Relaxed structures: F-43m ScPdSb(110) on Pm-3m SrTiO3(110)

3 cells of ScPdSb(110) on 4 of SrTiO3(110), with [1-1-2] along [001]; the film is strained by +0.7% and +0.7% in the plane and −0.5% along its normal. The learned potential PET-MAD placed the film on the substrate, for up to three pairs of terminations. DFT then relaxed up to 6 Å on each side of the interface, with the rest of the substrate held and the rest of the film rigid, and the same atoms of each slab alone.

The interface (84 O, 30 Pd, 30 Sb, 30 Sc, 28 Sr and 28 Ti atoms), relaxed in r2SCAN+rVV10:
230
Lattice="7.804 0 0 0 11.0365 0 0 0 53.76" pbc="T T F"
O 1.954 4.438 6.625
O 5.856 4.438 6.625
O 1.954 9.956 6.625
O 5.856 9.956 6.625
O 0.002 2.602 7.531
O 3.904 2.602 7.531
O 0.002 8.12 7.531
O 3.904 8.12 7.531
Sr 0.002 0.075 7.707
Sr 3.904 0.075 7.707
Ti 1.952 3.034 7.654
Ti 5.854 3.034 7.654
Sr 0.002 5.593 7.707
Sr 3.904 5.593 7.707
Ti 1.952 8.552 7.654
Ti 5.854 8.552 7.654
O 1.952 1.203 8.944
O 5.854 1.203 8.944
O 1.952 6.721 8.944
O 5.854 6.721 8.944
O 1.951 3.964 9.204
O 5.853 3.964 9.204
O 1.951 9.482 9.204
O 5.853 9.482 9.204
Ti 1.953 0.065 10.431
Ti 5.855 0.065 10.431
O 0 5.502 10.439
O 3.902 5.502 10.439
Ti 1.953 5.583 10.431
Ti 5.855 5.583 10.431
O 0 11.02 10.439
O 3.902 11.02 10.439
Sr 0.001 2.793 10.477
Sr 3.903 2.793 10.477
Sr 0.001 8.312 10.477
Sr 3.903 8.312 10.477
O 1.951 1.38 11.824
O 5.853 1.38 11.824
O 1.951 4.139 11.824
O 5.853 4.139 11.824
O 1.951 6.898 11.824
O 5.853 6.898 11.824
O 1.951 9.657 11.824
O 5.853 9.657 11.824
Sr 0 0 13.203
Sr 3.902 0 13.203
O 0 2.759 13.203
Ti 1.951 2.759 13.203
O 3.902 2.759 13.203
Ti 5.853 2.759 13.203
Sr 0 5.518 13.203
Sr 3.902 5.518 13.203
O 0 8.277 13.203
Ti 1.951 8.277 13.203
O 3.902 8.277 13.203
Ti 5.853 8.277 13.203
O 1.951 1.38 14.583
O 5.853 1.38 14.583
O 1.951 4.139 14.583
O 5.853 4.139 14.583
O 1.951 6.898 14.583
O 5.853 6.898 14.583
O 1.951 9.657 14.583
O 5.853 9.657 14.583
O 0 0 15.963
Ti 1.951 0 15.963
O 3.902 0 15.963
Ti 5.853 0 15.963
Sr 0 2.759 15.963
Sr 3.902 2.759 15.963
O 0 5.518 15.963
Ti 1.951 5.518 15.963
O 3.902 5.518 15.963
Ti 5.853 5.518 15.963
Sr 0 8.277 15.963
Sr 3.902 8.277 15.963
O 1.951 1.38 17.342
O 5.853 1.38 17.342
O 1.951 4.139 17.342
O 5.853 4.139 17.342
O 1.951 6.898 17.342
O 5.853 6.898 17.342
O 1.951 9.657 17.342
O 5.853 9.657 17.342
Sr 0 0 18.722
Sr 3.902 0 18.722
O 0 2.759 18.722
Ti 1.951 2.759 18.722
O 3.902 2.759 18.722
Ti 5.853 2.759 18.722
Sr 0 5.518 18.722
Sr 3.902 5.518 18.722
O 0 8.277 18.722
Ti 1.951 8.277 18.722
O 3.902 8.277 18.722
Ti 5.853 8.277 18.722
O 1.944 1.353 20.069
O 5.867 4.183 20.084
O 1.98 9.647 20.121
O 5.816 9.67 20.145
O 5.845 1.429 20.192
O 1.941 4.106 20.198
O 1.987 6.9 20.181
O 5.821 6.93 20.179
Ti 1.942 0.028 21.397
Sr 0.011 2.749 21.421
Sr 3.906 2.757 21.445
Ti 5.866 5.496 21.426
Sr 7.796 8.285 21.421
Ti 5.846 0.008 21.505
Ti 1.94 5.516 21.521
O 0.002 5.59 21.503
Sr 3.891 8.297 21.457
O 7.794 10.99 21.454
O 3.886 0.067 21.551
O 3.914 5.432 21.578
O 1.836 1.446 22.785
O 6.027 4.038 22.81
O 5.79 9.644 22.942
O 1.917 9.684 22.863
O 5.823 6.796 23.006
O 1.991 6.858 23.023
O 5.99 1.32 23.053
O 1.821 4.178 23.071
O 3.932 2.722 24.069
Sr 3.902 5.499 24.139
Sr 0.032 10.999 24.073
Sr 3.803 0.055 24.164
Ti 2.019 2.628 24.248
Ti 5.893 2.872 24.231
Sr 0.028 5.479 24.207
Ti 5.852 8.184 24.18
O 7.752 8.307 24.171
Ti 1.885 8.41 24.175
O 3.874 8.339 24.263
O 0.004 2.718 24.718
O 1.861 1.146 25.409
O 5.855 4.432 25.415
O 2.215 9.496 25.641
O 5.415 7.278 25.842
Sc 3.826 8.607 26.487
Sc 0.582 1.829 26.763
Sb 5.799 10.944 26.897
Sb 3.004 3.629 27.037
Sc 5.687 5.621 27.009
Pd 5.584 2.606 27.065
Sb 0.514 7.223 27.188
Pd 0.451 9.938 27.176
Pd 2.953 6.244 27.253
Pd 4.395 10.023 29.125
Sc 4.333 1.716 29.155
Pd 1.712 2.636 29.243
Sb 6.928 3.564 29.212
Sc 6.972 9.089 29.228
Sb 1.801 10.951 29.213
Sc 1.678 5.368 29.343
Sb 4.366 7.301 29.305
Pd 6.922 6.306 29.379
Sc 0.422 1.735 31.434
Sc 3.051 9.13 31.407
Sb 5.642 10.935 31.432
Pd 5.626 2.639 31.45
Sb 3.041 3.569 31.463
Sc 5.618 5.391 31.486
Pd 3.039 6.343 31.491
Sb 0.462 7.292 31.51
Pd 0.455 10.04 31.454
Sc 4.334 1.74 33.678
Pd 1.733 2.66 33.678
Sb 6.946 3.586 33.677
Sc 1.733 5.419 33.678
Pd 6.936 6.339 33.678
Sb 4.344 7.265 33.677
Sc 6.935 9.098 33.678
Pd 4.335 10.018 33.678
Sb 1.743 10.944 33.677
Sc 0.432 1.74 35.904
Pd 5.635 2.66 35.905
Sb 3.044 3.586 35.903
Sc 5.635 5.419 35.904
Pd 3.034 6.339 35.905
Sb 0.442 7.265 35.903
Sc 3.033 9.098 35.904
Pd 0.433 10.018 35.905
Sb 5.645 10.944 35.903
Sc 4.334 1.74 38.131
Pd 1.733 2.66 38.131
Sb 6.946 3.586 38.13
Sc 1.733 5.419 38.131
Pd 6.936 6.339 38.131
Sb 4.344 7.265 38.13
Sc 6.935 9.098 38.131
Pd 4.335 10.018 38.131
Sb 1.743 10.944 38.13
Sc 0.432 1.74 40.357
Pd 5.635 2.66 40.358
Sb 3.044 3.586 40.356
Sc 5.635 5.419 40.357
Pd 3.034 6.339 40.358
Sb 0.442 7.265 40.356
Sc 3.033 9.098 40.357
Pd 0.433 10.018 40.358
Sb 5.645 10.944 40.356
Sc 4.334 1.74 42.584
Pd 1.733 2.66 42.584
Sb 6.946 3.586 42.583
Sc 1.733 5.419 42.584
Pd 6.936 6.339 42.584
Sb 4.344 7.265 42.583
Sc 6.935 9.098 42.584
Pd 4.335 10.018 42.584
Sb 1.743 10.944 42.583
Sc 0.423 1.731 44.844
Pd 5.633 2.659 44.776
Sb 3.052 3.59 44.807
Sc 5.625 5.41 44.844
Pd 3.032 6.338 44.776
Sb 0.45 7.269 44.807
Sc 3.024 9.089 44.844
Pd 0.43 10.017 44.776
Sb 5.653 10.948 44.807
Sc 4.289 1.702 46.895
Pd 1.681 2.619 46.914
Sc 1.687 5.381 46.895
Pd 6.883 6.298 46.914
Sc 6.89 9.06 46.895
Pd 4.282 9.977 46.914
Sb 6.875 3.53 47.176
Sb 4.274 7.209 47.176
Sb 1.673 10.888 47.176

The strained slab of F-43m ScPdSb(110) alone (30 Pd, 30 Sb and 30 Sc atoms), relaxed in r2SCAN+rVV10:
90
Lattice="7.804 0 0 0 11.0365 0 0 0 33.6" pbc="T T F"
Sb 2.937 3.538 6.669
Sb 0.336 7.217 6.669
Sb 5.538 10.896 6.669
Sc 0.359 1.713 6.924
Pd 5.586 2.651 6.949
Sc 5.562 5.392 6.924
Pd 2.985 6.33 6.949
Sc 2.96 9.071 6.924
Pd 0.383 10.009 6.949
Sc 4.308 1.747 8.981
Sb 6.942 3.61 9.019
Sc 1.707 5.426 8.981
Sb 4.341 7.289 9.019
Sc 6.909 9.105 8.981
Sb 1.739 10.967 9.019
Pd 1.689 2.651 9.054
Pd 6.891 6.33 9.054
Pd 4.29 10.009 9.054
Sc 0.405 1.747 11.248
Pd 5.626 2.678 11.234
Sb 3.027 3.602 11.235
Sc 5.607 5.426 11.248
Pd 3.024 6.357 11.234
Sb 0.426 7.281 11.236
Sc 3.006 9.104 11.248
Pd 0.423 10.036 11.234
Sb 5.629 10.96 11.235
Sc 4.32 1.757 13.455
Pd 1.719 2.677 13.456
Sb 6.931 3.603 13.454
Sc 1.718 5.436 13.455
Pd 6.921 6.356 13.456
Sb 4.33 7.282 13.454
Sc 6.921 9.115 13.455
Pd 4.32 10.035 13.456
Sb 1.728 10.961 13.454
Sc 0.418 1.757 15.681
Pd 5.621 2.677 15.682
Sb 3.029 3.603 15.68
Sc 5.62 5.436 15.681
Pd 3.019 6.356 15.682
Sb 0.428 7.282 15.68
Sc 3.019 9.115 15.681
Pd 0.418 10.035 15.682
Sb 5.63 10.961 15.68
Sc 4.32 1.757 17.908
Pd 1.719 2.677 17.908
Sb 6.931 3.603 17.907
Sc 1.718 5.436 17.908
Pd 6.921 6.356 17.908
Sb 4.33 7.282 17.907
Sc 6.921 9.115 17.908
Pd 4.32 10.035 17.908
Sb 1.728 10.961 17.907
Sc 0.418 1.757 20.134
Pd 5.621 2.677 20.135
Sb 3.029 3.603 20.133
Sc 5.62 5.436 20.134
Pd 3.019 6.356 20.135
Sb 0.428 7.282 20.133
Sc 3.019 9.115 20.134
Pd 0.418 10.035 20.135
Sb 5.63 10.961 20.133
Sc 4.32 1.757 22.361
Pd 1.719 2.677 22.361
Sb 6.931 3.603 22.36
Sc 1.718 5.436 22.361
Pd 6.921 6.356 22.361
Sb 4.33 7.282 22.36
Sc 6.921 9.115 22.361
Pd 4.32 10.035 22.361
Sb 1.728 10.961 22.36
Sc 0.408 1.748 24.621
Pd 5.619 2.676 24.553
Sb 3.037 3.607 24.584
Sc 5.611 5.427 24.621
Pd 3.017 6.355 24.553
Sb 0.436 7.286 24.584
Sc 3.01 9.106 24.621
Pd 0.416 10.034 24.553
Sb 5.639 10.965 24.584
Sc 4.274 1.719 26.672
Pd 1.666 2.636 26.691
Sc 1.673 5.398 26.672
Pd 6.869 6.315 26.691
Sc 6.875 9.077 26.672
Pd 4.268 9.994 26.691
Sb 6.861 3.547 26.953
Sb 4.259 7.226 26.953
Sb 1.658 10.905 26.953
